Relaxed crystal structures

Sc4SeS3 (Cmmm), relaxed in r2SCAN+rVV10:
{"group": "Cmmm", "cell": {"a": 7.455, "b": 10.513, "c": 3.712}, "sites": [["Sc", "4g", 0.2288, 0, 0], ["Sc", "4j", 0, 0.2388, 0.5], ["Se", "2c", 0.5, 0, 0.5], ["S", "2d", 0, 0, 0.5], ["S", "4e", 0.25, 0.25, 0]]}

Sc3RhAl3Ge2 (P-62m), relaxed in r2SCAN+rVV10:
{"group": "P-62m", "cell": {"a": 6.64, "c": 4.055}, "sites": [["Sc", "3f", 0.4154, 0, 0], ["Rh", "1a", 0, 0, 0], ["Al", "3g", 0.7633, 0, 0.5], ["Ge", "2d", "1/3", "2/3", 0.5]]}

Sc5TlGa2 (I4/mcm), relaxed in r2SCAN+rVV10:
{"group": "I4/mcm", "cell": {"a": 7.241, "c": 13.178}, "sites": [["Sc", "4c", 0, 0, 0], ["Sc", "16l", 0.1654, 0.6654, 0.1427], ["Tl", "4a", 0, 0, 0.25], ["Ga", "8h", 0.3714, 0.8714, 0]]}

Sc5Ga3 (I4/mcm), relaxed in r2SCAN+rVV10:
{"group": "I4/mcm", "cell": {"a": 7.142, "c": 12.937}, "sites": [["Sc", "4c", 0, 0, 0], ["Sc", "16l", 0.1674, 0.6674, 0.1474], ["Ga", "4a", 0, 0, 0.25], ["Ga", "8h", 0.3729, 0.8729, 0]]}

Sc5TlGa2 (I4/mcm), relaxed in r2SCAN:
{"group": "I4/mcm", "cell": {"a": 7.262, "c": 13.243}, "sites": [["Sc", "4c", 0, 0, 0], ["Sc", "16l", 0.1657, 0.6657, 0.1422], ["Tl", "4a", 0, 0, 0.25], ["Ga", "8h", 0.3715, 0.8715, 0]]}
